Relaxed structures from a DFT study of these cases:
- an O vacancy with added 2 H near the interface of amorphous Al2O3 on amorphous InGa3Zn2O8
- an O vacancy near the interface of amorphous Al2O3 on amorphous InGa3Zn2O8

They can include metastable forms and reference structures, such as a clean host or a free molecule. Learned potentials proposed many of the starting structures, and made any amorphous part.

A periodic cell (Al52Ga30H2In10O157Zn20, charge +1, net moment 1 μB), relaxed in r2SCAN:
271
Lattice="11 0 0 0 11 0 0 0 25.3497" pbc="T T T"
Ga 8.375 3.93 0.233
O 7.89 9.415 0.192
O 0.27 9.908 0.265
In 2.459 3.909 0.53
Zn 3.588 0.672 0.718
O 5.541 7.182 0.659
Zn 7.642 0.396 0.782
Ga 9.582 9.101 0.947
Ga 5.5 5.218 1.01
Ga 3.428 7.355 1.025
O 8.974 5.471 1.144
O 5.747 3.188 1.23
O 3.65 5.478 1.189
O 1.51 7.744 1.197
In 0.004 6.19 1.292
O 8.949 2.808 1.586
O 2.965 2.262 1.698
Zn 10.888 2.837 1.731
O 3.297 10.051 1.693
O 0.338 0.963 1.778
Zn 1.428 9.744 1.917
O 8.984 10.567 2.13
O 6.265 0.35 2.166
O 0.83 4.417 2.289
O 9.855 7.804 2.321
Ga 6.011 2.085 2.641
O 6 5.524 2.81
Zn 8.288 6.412 2.756
O 3.93 7.805 2.799
O 7.222 8.024 2.977
Ga 10.266 0.362 3.219
Zn 8.695 3.662 3.283
Ga 5.622 7.297 3.381
Ga 3.845 9.819 3.433
Ga 2.818 1.994 3.489
In 7.278 10.021 3.482
O 0.375 9.82 3.607
O 0.926 6.685 3.786
O 4.634 2.532 3.883
O 7.277 2.456 3.922
Zn 4.779 4.575 3.936
Ga 10.705 8.057 3.961
O 2.854 0.301 4.095
Ga 1.271 4.783 4.07
O 9.999 1.918 4.246
O 8.718 5.256 4.276
Zn 2.758 7.12 4.324
O 5.414 9.732 4.382
O 1.746 2.937 4.592
O 3.097 5.215 4.669
O 8.719 10.707 4.878
O 2.954 8.881 5.044
Zn 1.615 10.32 5.141
Ga 8.305 1.544 5.205
O 5.212 7.212 5.196
Ga 5.472 2.442 5.589
O 5.904 4.25 5.624
O 10.049 8.002 5.641
O 0.516 4.716 5.81
Zn 10.698 2.921 5.872
Ga 4.625 8.841 5.984
O 6.648 1.116 6.071
In 7.824 5.01 6.194
Zn 4.823 5.844 6.431
O 8.739 2.891 6.486
In 2.432 3.883 6.555
Zn 10.761 6.336 6.61
O 4.023 2.425 6.743
In 9.145 9.593 6.683
O 0.588 10.302 6.715
O 4.543 10.444 6.99
O 7.108 9.162 7.186
O 0.948 2.472 7.433
Ga 6.328 10.81 7.385
O 9.194 5.763 7.49
O 1.341 7.06 7.495
Zn 1.552 0.627 7.721
O 6.347 5.987 7.659
O 3.654 5.095 7.759
O 4.243 8.041 7.782
Ga 0.876 8.759 7.801
O 8.849 0.274 8.051
Ga 4.443 1.919 8.455
In 8.04 2.237 8.469
O 10.129 8.908 8.504
O 6.133 1.177 8.684
Zn 2.922 6.724 8.683
Ga 3.88 9.781 8.676
In 6.217 7.822 8.759
O 3.146 0.732 8.899
Ga 5.491 4.827 8.968
O 2.064 9.482 8.956
Ga 0.385 2.734 9.213
O 7.158 4.001 9.18
Zn 8.808 5.13 9.245
O 9.664 3.229 9.514
O 5.511 9.702 9.623
O 0.256 0.878 9.727
O 4.533 3.292 9.671
Ga 9.604 10.913 9.749
O 1.655 3.961 9.782
Ga 9.524 7.912 9.922
O 4.909 6.311 9.961
O 7.799 7.333 10.009
Zn 1.9 0.028 10.352
O 10.108 6.242 10.361
Zn 6.321 0.238 10.55
O 8.222 0.986 10.556
O 2.228 6.942 10.647
Ga 3.107 3.36 10.808
O 9.803 9.473 11.008
In 0.821 5.434 11.108
O 3.022 9.852 11.351
O 2.477 1.783 11.538
In 9.137 2.595 11.61
Zn 7.835 6.292 11.713
Ga 4.417 6.395 11.733
O 0.023 3.526 11.93
Ga 2.233 8.335 11.895
O 5.348 1.048 12.048
O 3.53 4.696 12.037
O 8.254 4.469 12.178
O 6.079 6.871 12.442
Zn 3.675 0.246 12.504
O 10.301 1.139 12.839
Ga 1.083 1.609 12.784
Ga 9.865 9.088 12.831
O 3.513 7.494 12.997
O 8.536 7.788 13.028
O 0.671 8.359 13.003
O 0.67 5.66 13.252
Ga 6.197 1.899 13.384
O 1.963 0.122 13.511
Ga 6.759 8.231 13.508
Al 0.077 4.074 13.613
O 8.041 2.142 13.652
O 5.998 3.703 13.704
Zn 4.118 4.167 13.748
Al 7.853 4.075 13.845
O 6.603 10.019 13.771
O 1.304 2.899 14.076
Al 0.761 7.067 14.242
O 9.746 10.039 14.411
Ga 9.477 0.965 14.563
O 9.612 4.075 14.587
Al 3.76 7.514 14.807
O 7.533 5.555 14.878
O 4.229 5.722 15.04
O 5.549 1.377 15.108
O 5.823 7.608 15.116
O 3.38 9.314 15.095
Al 2.02 10.495 15.119
O 2.118 6.804 15.289
O 10.41 7.309 15.321
Al 6.517 10.867 15.278
O 3.325 3.445 15.511
Al 5.894 5.795 15.642
Al 8.862 6.503 15.666
Al 1.516 2.517 15.829
O 8.114 0.372 15.901
O 10.611 1.909 15.9
Al 2.6 5.146 15.894
Al 9.992 9.021 15.89
O 2.354 0.955 16.05
Al 4.848 2.718 16.141
O 8.332 8.204 16.094
O 0.713 9.679 16.068
O 0.911 4.291 16.194
Al 9.966 3.598 16.351
O 5.876 4.138 16.506
O 5.788 9.845 16.496
Al 6.645 8.251 16.686
Al 4.119 9.405 16.71
O 8.227 2.912 16.864
O 9.152 5.228 16.918
O 4.139 7.698 17.034
Al 7.467 4.47 17.241
O 6.776 6.354 17.24
Al 8.083 1.262 17.429
O 4.405 1.982 17.648
O 2.73 5.349 17.645
O 2.984 10.207 17.689
O 1.653 2.519 17.82
Al 1.231 9.638 17.785
Al 2.799 1.045 17.909
O 10.239 9.11 18.136
O 10.429 3.48 18.216
Al 1.289 4.344 18.214
Al 2.982 7.022 18.157
O 6.649 0.707 18.317
O 1.479 7.97 18.303
O 6.923 8.621 18.425
O 9.454 0.856 18.48
Al 0.04 1.812 18.544
O 0.964 0.187 18.626
O 0.252 5.76 18.711
H 7.799 4.543 18.883
Al 9.617 5.018 18.906
Al 7.305 6.976 18.905
Al 10.771 7.458 18.85
O 9.019 6.78 19.058
Al 5.236 1.65 19.191
Al 6.477 10.159 19.348
Al 9.545 10.303 19.345
O 3.501 0.985 19.667
O 4.869 9.392 19.726
O 3.63 6.822 19.777
O 1.956 4.228 20.02
O 6.109 6.323 20.023
O 6.055 3.051 20.128
O 8.04 10.093 20.226
O 0.535 1.894 20.281
Al 1.066 0.154 20.498
O 5.813 0.563 20.598
O 2.22 9.756 20.612
O 9.748 4.659 20.669
Al 2.937 5.526 20.731
O 10.968 7.62 20.675
Al 5.022 7.828 20.662
Al 3.895 10.541 20.677
Al 5.963 4.734 20.786
O 10.519 10.316 20.794
H 10.247 8.123 21.086
Al 1.395 3.044 21.228
Al 6.61 1.896 21.494
O 4.289 4.63 21.462
Al 0.036 5.741 21.532
Al 1.915 8.254 21.63
O 6.428 8.437 21.595
O 1.743 6.394 21.689
O 3.719 8.186 21.931
Al 7.683 9.549 21.893
O 8.286 2.348 21.991
O 7.188 4.886 22.096
Al 8.851 4.184 22.161
O 1.102 0.393 22.289
O 2.727 2.449 22.284
O 0.535 4.071 22.37
O 4.012 10.948 22.48
Al 10.706 10.22 22.637
O 9.792 6.083 22.719
O 9.205 9.012 22.664
O 7.157 0.066 22.848
O 5.651 2.538 22.839
Al 4.117 3.418 22.764
O 0.902 8.842 23.036
Al 2.566 0.821 23.077
O 5.057 6.338 23.369
Al 8.472 1.318 23.466
Al 6.642 5.787 23.543
Al 4.314 7.873 23.543
Al 9.292 7.472 23.609
Al 5.447 10.805 23.568
O 9.991 0.468 23.857
O 9.316 3.809 23.917
Al 0.087 3.974 24.071
O 7.635 7.129 24.116
O 5.469 9.136 24.142
O 4.054 3.506 24.497
O 2.939 7.99 24.623
O 2.145 0.549 24.72
Al 5.73 2.619 24.811
Al 1.122 8.393 24.811
O 5.12 0.899 24.887
O 7.55 1.92 24.85
O 6.682 4.578 24.874
O 0.957 5.182 24.988
O 10.351 7.707 24.992
O 0.52 2.59 25.073
Al 6.653 8.24 25.142
Al 0.445 0.76 25.272

A periodic cell (Al52Ga30H2In10O157Zn20, charge +1, net moment 1 μB), relaxed in r2SCAN:
271
Lattice="11 0 0 0 11 0 0 0 25.3497" pbc="T T T"
Ga 8.337 3.934 0.247
O 7.859 9.416 0.206
O 0.248 9.894 0.277
In 2.444 3.904 0.529
O 5.511 7.177 0.614
Zn 3.575 0.671 0.712
Zn 7.616 0.391 0.774
Ga 9.558 9.096 0.944
Ga 5.488 5.23 1.004
Ga 3.401 7.346 1.034
O 5.756 3.203 1.23
O 3.636 5.47 1.197
O 8.933 5.47 1.171
O 1.483 7.731 1.209
In 10.969 6.183 1.292
O 8.932 2.813 1.598
O 2.963 2.265 1.7
Zn 10.871 2.828 1.745
O 3.279 10.059 1.702
O 0.329 0.955 1.784
Zn 1.412 9.735 1.914
O 8.966 10.567 2.131
O 6.251 0.362 2.174
O 0.802 4.418 2.301
O 9.833 7.804 2.326
Ga 6.008 2.099 2.641
O 5.985 5.542 2.806
Zn 8.262 6.428 2.767
O 3.915 7.806 2.8
O 7.197 8.036 2.973
Ga 10.252 0.358 3.217
Zn 8.677 3.69 3.278
Ga 5.604 7.309 3.393
Ga 3.833 9.829 3.436
Ga 2.813 1.999 3.488
In 7.264 10.03 3.481
O 0.363 9.818 3.609
O 0.911 6.687 3.807
O 4.627 2.547 3.881
O 7.267 2.476 3.93
Zn 4.765 4.587 3.928
Ga 10.69 8.059 3.96
O 2.855 0.312 4.109
Ga 1.258 4.787 4.074
O 9.996 1.915 4.249
O 8.708 5.273 4.286
Zn 2.741 7.125 4.331
O 5.402 9.732 4.385
O 1.741 2.94 4.595
O 3.087 5.22 4.673
O 8.707 10.714 4.876
O 2.94 8.888 5.046
Zn 1.6 10.329 5.132
Ga 8.303 1.555 5.198
O 5.198 7.22 5.205
Ga 5.474 2.458 5.581
O 5.9 4.266 5.62
O 10.029 8.006 5.638
O 0.508 4.713 5.817
Zn 10.702 2.911 5.867
Ga 4.606 8.847 5.988
O 6.644 1.126 6.066
In 7.821 5.018 6.2
Zn 4.818 5.844 6.432
O 8.738 2.898 6.486
In 2.431 3.884 6.552
Zn 10.754 6.342 6.595
O 4.03 2.435 6.743
In 9.143 9.606 6.679
O 0.576 10.31 6.706
O 4.532 10.451 6.993
O 7.107 9.177 7.188
O 0.954 2.463 7.429
Ga 6.316 10.819 7.369
O 9.191 5.779 7.496
O 1.343 7.068 7.466
Zn 1.569 0.618 7.714
O 6.345 5.996 7.661
O 3.65 5.098 7.762
O 4.235 8.049 7.789
Ga 0.875 8.763 7.784
O 8.869 0.283 8.052
Ga 4.451 1.928 8.454
In 8.045 2.236 8.464
O 10.13 8.901 8.489
O 6.138 1.177 8.68
Zn 2.909 6.725 8.672
Ga 3.878 9.79 8.685
In 6.215 7.835 8.754
O 3.152 0.746 8.907
O 2.053 9.511 8.934
Ga 5.491 4.833 8.964
Ga 0.39 2.729 9.204
O 7.159 4.002 9.173
Zn 8.812 5.114 9.236
O 9.671 3.229 9.512
O 5.504 9.706 9.632
O 0.258 0.887 9.744
O 4.538 3.299 9.672
Ga 9.614 10.918 9.748
O 1.654 3.957 9.785
Ga 9.519 7.918 9.904
O 4.91 6.317 9.96
O 7.786 7.384 10.023
Zn 1.9 0.04 10.352
O 10.061 6.239 10.389
Zn 6.332 0.235 10.545
O 8.231 0.983 10.562
O 2.159 6.953 10.594
Ga 3.112 3.365 10.809
O 9.833 9.474 10.996
In 0.796 5.428 11.093
O 3.025 9.854 11.334
O 2.492 1.787 11.551
In 9.152 2.587 11.611
Zn 7.9 6.293 11.696
Ga 4.488 6.368 11.74
Ga 2.242 8.322 11.846
O 0.027 3.521 11.939
O 5.365 1.054 12.046
O 3.558 4.697 12.037
O 8.285 4.468 12.182
Zn 3.694 0.243 12.488
O 6.132 6.845 12.451
Ga 1.106 1.598 12.801
Ga 9.9 9.087 12.813
O 10.322 1.132 12.852
O 3.544 7.492 12.942
O 8.577 7.785 13.025
O 0.703 8.355 12.99
O 0.701 5.65 13.241
Ga 6.215 1.919 13.372
O 1.997 0.113 13.523
Ga 6.802 8.229 13.491
Al 0.094 4.074 13.62
O 8.062 2.156 13.656
O 6.016 3.722 13.692
O 6.636 10.017 13.746
Al 7.871 4.083 13.844
Zn 4.125 4.153 13.75
O 1.319 2.898 14.084
Al 0.796 7.06 14.221
O 9.772 10.024 14.402
Ga 9.499 0.957 14.569
O 9.633 4.107 14.615
Al 3.788 7.509 14.737
O 7.559 5.556 14.886
O 4.255 5.73 15.029
O 5.564 1.385 15.093
O 5.857 7.605 15.095
O 3.401 9.279 15.113
Al 2.055 10.493 15.134
Al 6.54 10.876 15.248
O 2.158 6.811 15.267
O 10.439 7.286 15.295
O 3.345 3.453 15.513
Al 5.918 5.791 15.629
Al 8.899 6.483 15.668
Al 1.54 2.528 15.839
O 8.133 0.375 15.882
O 10.63 1.914 15.909
Al 2.626 5.158 15.899
Al 10.035 8.99 15.852
O 2.371 0.966 16.054
Al 4.86 2.708 16.146
O 8.376 8.182 16.127
O 0.729 9.683 16.079
O 0.938 4.303 16.198
Al 9.974 3.589 16.362
O 5.89 4.131 16.494
O 5.819 9.852 16.458
Al 6.657 8.26 16.665
Al 4.164 9.385 16.718
O 8.247 2.896 16.882
O 9.127 5.244 16.975
O 4.294 7.698 17.116
O 6.776 6.337 17.249
Al 7.461 4.441 17.262
Al 8.102 1.23 17.434
O 4.428 1.992 17.662
O 2.768 5.353 17.655
O 3.038 10.232 17.665
O 1.679 2.541 17.831
Al 1.298 9.655 17.784
Al 2.824 1.058 17.927
O 10.443 3.466 18.212
Al 1.291 4.374 18.201
Al 3.121 6.998 18.195
O 1.664 7.989 18.227
O 10.348 9.025 18.234
O 6.659 0.684 18.307
O 6.907 8.622 18.41
O 9.485 0.788 18.457
Al 0.058 1.791 18.531
O 0.175 5.809 18.527
O 1.012 0.202 18.615
H 7.801 4.51 18.898
Al 9.63 4.978 18.888
Al 7.12 6.97 18.9
Al 0.105 7.5 18.94
Al 5.259 1.629 19.208
O 8.846 6.755 19.338
Al 6.471 10.154 19.375
Al 9.562 10.234 19.364
O 3.535 0.965 19.675
O 4.864 9.371 19.754
O 3.572 6.817 19.875
O 6.014 6.29 20.042
O 6.08 3.032 20.134
O 1.847 4.323 20.062
O 8.045 10.057 20.22
O 0.53 1.894 20.268
H 8.939 6.782 20.306
Al 1.044 0.153 20.511
O 5.864 0.551 20.598
O 9.791 4.707 20.641
O 2.174 9.746 20.592
O 0.266 7.477 20.672
Al 4.982 7.83 20.748
Al 3.839 10.491 20.69
Al 5.952 4.694 20.812
O 10.507 10.325 20.809
Al 2.923 5.518 20.852
Al 1.326 3.065 21.242
Al 6.646 1.879 21.51
O 4.282 4.561 21.461
Al 0.118 5.813 21.58
Al 1.812 8.188 21.608
O 6.454 8.417 21.582
O 3.669 8.271 21.948
Al 7.683 9.562 21.901
O 8.315 2.374 22.008
O 1.852 6.294 21.994
O 7.212 4.9 22.079
Al 8.913 4.239 22.17
O 1.077 0.387 22.296
O 2.67 2.462 22.29
O 0.424 4.035 22.394
O 3.998 10.985 22.472
Al 10.683 10.189 22.635
O 9.748 6.104 22.666
O 9.164 9.064 22.733
O 7.151 0.098 22.84
O 5.65 2.525 22.838
Al 4.098 3.371 22.765
Al 2.534 0.822 23.077
O 0.875 8.835 23.058
O 5.06 6.387 23.259
Al 8.485 1.337 23.478
Al 6.629 5.802 23.517
Al 4.272 7.893 23.544
Al 9.283 7.493 23.588
Al 5.432 10.83 23.558
O 9.993 0.479 23.881
O 9.292 3.853 23.956
Al 0.061 3.957 24.108
O 7.626 7.132 24.108
O 5.453 9.152 24.12
O 4.041 3.492 24.496
O 2.129 0.545 24.725
O 2.923 7.994 24.651
Al 5.726 2.626 24.809
Al 1.1 8.381 24.813
O 5.12 0.904 24.897
O 7.545 1.933 24.857
O 6.645 4.593 24.853
O 0.935 5.173 25.003
O 10.327 7.687 24.995
O 0.51 2.581 25.098
Al 6.633 8.245 25.117
Al 0.422 0.747 25.271

A periodic cell (Al52Ga30H2In10O157Zn20, charge +2), relaxed in r2SCAN:
271
Lattice="11 0 0 0 11 0 0 0 25.3497" pbc="T T T"
Ga 8.382 3.926 0.231
O 7.891 9.389 0.19
O 0.275 9.899 0.277
In 2.464 3.892 0.519
O 5.547 7.177 0.617
Zn 3.583 0.659 0.718
Zn 7.634 0.367 0.778
Ga 9.586 9.083 0.947
Ga 5.509 5.209 0.99
Ga 3.434 7.34 1.028
O 5.76 3.169 1.221
O 3.66 5.463 1.173
O 8.978 5.463 1.151
O 1.521 7.731 1.197
In 0.01 6.181 1.294
O 8.939 2.8 1.588
O 2.968 2.253 1.699
Zn 10.881 2.831 1.734
O 3.298 10.041 1.7
O 0.336 0.958 1.787
Zn 1.43 9.727 1.923
O 8.978 10.547 2.135
O 6.265 0.333 2.171
O 0.822 4.408 2.301
O 9.858 7.788 2.325
Ga 6.012 2.07 2.635
O 5.996 5.517 2.796
Zn 8.294 6.398 2.765
O 3.938 7.789 2.796
O 7.227 8.003 3
Ga 10.265 0.347 3.215
Zn 8.671 3.654 3.28
Ga 5.623 7.284 3.393
Ga 3.843 9.809 3.438
Ga 2.818 1.982 3.487
In 7.272 10.002 3.483
O 0.371 9.807 3.608
O 0.925 6.675 3.798
O 7.271 2.434 3.928
O 4.634 2.521 3.877
Zn 4.776 4.562 3.919
Ga 10.703 8.046 3.966
O 2.85 0.292 4.097
Ga 1.27 4.772 4.077
O 9.995 1.887 4.259
O 8.701 5.233 4.288
Zn 2.76 7.107 4.326
O 5.411 9.716 4.387
O 1.747 2.921 4.596
O 3.098 5.198 4.661
O 8.7 10.684 4.888
O 2.944 8.874 5.036
Zn 1.609 10.319 5.145
Ga 8.3 1.521 5.208
O 5.189 7.201 5.2
Ga 5.477 2.432 5.58
O 5.902 4.242 5.615
O 10.018 7.977 5.631
O 0.513 4.692 5.814
Zn 10.689 2.902 5.878
Ga 4.606 8.83 5.992
O 6.643 1.106 6.082
In 7.805 4.99 6.211
Zn 4.797 5.825 6.423
O 8.738 2.863 6.489
In 2.423 3.846 6.553
Zn 10.746 6.315 6.609
O 4.035 2.423 6.739
In 9.13 9.571 6.685
O 0.54 10.283 6.685
O 4.523 10.439 6.985
O 7.092 9.156 7.187
O 0.943 2.441 7.436
O 1.346 7.05 7.446
Ga 6.303 10.796 7.391
O 9.188 5.725 7.49
O 3.625 5.079 7.744
O 6.316 5.99 7.652
Zn 1.496 0.568 7.775
O 4.213 8.042 7.793
Ga 0.854 8.734 7.772
O 8.857 0.253 8.058
Ga 4.44 1.918 8.454
In 8.036 2.213 8.471
O 10.112 8.843 8.466
O 6.127 1.17 8.683
Zn 2.894 6.702 8.685
Ga 3.854 9.789 8.677
In 6.186 7.816 8.767
O 3.145 0.741 8.907
O 2.018 9.55 8.888
Ga 5.469 4.822 8.96
O 7.138 3.987 9.11
Ga 0.372 2.737 9.211
Zn 8.778 5.124 9.26
O 9.649 3.214 9.509
O 5.498 9.71 9.605
O 0.251 0.874 9.71
O 4.516 3.293 9.664
O 1.634 3.961 9.78
Ga 9.596 10.922 9.761
Ga 9.5 7.899 9.911
O 4.862 6.298 9.951
O 7.779 7.309 9.982
Zn 1.904 0.06 10.375
O 10.071 6.229 10.366
O 8.211 0.985 10.548
Zn 6.301 0.238 10.557
O 2.119 6.958 10.59
Ga 3.088 3.358 10.804
O 9.808 9.472 10.971
In 0.783 5.426 11.131
O 2.998 9.822 11.313
O 2.46 1.778 11.531
In 9.132 2.585 11.624
Zn 7.847 6.304 11.742
Ga 4.441 6.371 11.746
O 0.001 3.539 11.937
Ga 2.191 8.31 11.874
O 3.516 4.69 12.027
O 5.329 1.023 12.052
O 8.222 4.447 12.137
O 6.08 6.889 12.418
Zn 3.68 0.184 12.509
O 10.304 1.126 12.82
Ga 1.085 1.589 12.799
Ga 9.852 9.104 12.812
O 3.489 7.48 12.947
O 8.5 7.843 12.964
O 0.641 8.347 12.996
O 0.647 5.657 13.268
Ga 6.189 1.838 13.417
O 1.968 0.091 13.496
Ga 6.736 8.246 13.534
O 8.034 2.117 13.622
Al 0.057 4.068 13.638
O 5.979 3.656 13.683
Zn 4.097 4.123 13.741
Al 7.834 4.071 13.82
O 6.577 10.04 13.792
O 1.288 2.885 14.072
Al 0.71 7.065 14.268
O 9.716 10.057 14.384
Ga 9.456 0.98 14.562
O 9.576 4.037 14.582
O 7.533 5.592 14.757
Al 3.763 7.502 14.754
O 4.202 5.703 14.994
O 5.538 1.337 15.134
O 5.749 7.619 15.072
O 3.37 9.295 15.091
Al 2.004 10.474 15.116
O 2.106 6.816 15.279
O 10.325 7.308 15.308
Al 6.516 10.819 15.341
O 3.304 3.427 15.5
Al 5.893 5.779 15.562
Al 8.742 6.539 15.741
Al 1.482 2.516 15.831
O 8.109 0.395 15.915
O 10.576 1.921 15.906
Al 2.586 5.139 15.872
Al 9.937 9.026 15.854
O 2.31 0.944 16.039
O 0.674 9.667 16.047
Al 4.837 2.709 16.134
O 8.274 8.266 16.106
O 0.885 4.298 16.168
Al 9.91 3.621 16.363
O 5.862 4.12 16.469
O 5.798 9.792 16.57
Al 4.116 9.377 16.703
Al 6.611 8.135 16.819
O 8.192 2.973 16.9
O 9.13 5.268 16.96
O 6.782 6.326 17.066
O 4.17 7.688 17.09
Al 7.399 4.559 17.305
Al 8.074 1.314 17.426
O 4.371 1.977 17.639
O 2.694 5.335 17.629
O 2.973 10.197 17.669
O 1.634 2.52 17.808
Al 1.207 9.632 17.759
Al 2.775 1.035 17.888
Al 2.951 7.004 18.125
O 10.425 3.505 18.219
Al 1.236 4.354 18.194
O 10.238 9.116 18.171
O 6.635 0.742 18.308
O 1.47 7.97 18.272
O 9.448 0.893 18.473
Al 0.032 1.829 18.535
O 6.959 8.617 18.516
O 0.951 0.179 18.616
O 0.212 5.781 18.72
H 7.808 4.539 18.938
Al 9.568 5.047 18.932
Al 10.785 7.483 18.888
Al 5.208 1.654 19.172
O 9.027 6.837 19.279
Al 6.483 10.202 19.315
Al 9.574 10.349 19.332
O 3.482 0.974 19.661
Al 7.428 7.377 19.681
O 3.547 6.811 19.77
O 4.909 9.381 19.799
O 1.91 4.225 20.023
O 6.031 6.283 19.965
O 6.042 3.035 20.112
O 8.057 10.186 20.216
O 0.531 1.877 20.274
Al 1.085 0.144 20.483
O 5.794 0.561 20.592
Al 4.941 7.749 20.575
O 2.242 9.745 20.625
O 9.78 4.615 20.684
Al 5.955 4.715 20.743
Al 2.921 5.488 20.732
O 0.116 7.671 20.696
Al 3.898 10.547 20.681
O 10.53 10.315 20.8
H 10.403 8.18 21.114
Al 1.395 3.014 21.226
O 6.791 8.198 21.252
O 4.287 4.6 21.443
Al 6.602 1.897 21.464
Al 0.08 5.679 21.546
Al 1.913 8.22 21.608
O 1.778 6.346 21.754
O 3.768 8.15 21.916
Al 7.763 9.551 21.852
O 8.281 2.306 21.986
O 7.206 4.864 22.048
Al 8.855 4.12 22.136
O 1.116 0.396 22.281
O 2.741 2.431 22.275
O 0.548 4.025 22.391
O 4.017 10.933 22.488
Al 10.743 10.223 22.637
O 9.846 6.093 22.707
O 9.245 9.01 22.664
O 5.66 2.509 22.838
Al 4.127 3.401 22.755
O 7.161 10.997 22.831
O 0.935 8.843 23.045
Al 2.574 0.813 23.078
O 5.099 6.309 23.326
Al 8.469 1.271 23.456
Al 6.679 5.748 23.512
Al 4.314 7.814 23.538
Al 9.332 7.462 23.596
Al 5.451 10.787 23.559
O 10.001 0.454 23.859
O 9.309 3.812 23.909
O 5.541 9.074 24
Al 0.083 3.961 24.079
O 7.664 7.106 24.072
O 4.064 3.477 24.493
O 2.962 7.983 24.629
O 2.144 0.546 24.723
O 7.552 1.877 24.838
Al 5.737 2.584 24.805
Al 1.135 8.388 24.811
O 5.132 0.855 24.897
O 6.696 4.564 24.864
O 0.959 5.165 24.999
O 10.362 7.7 24.999
O 0.509 2.581 25.089
Al 6.677 8.209 25.095
Al 0.443 0.751 25.278
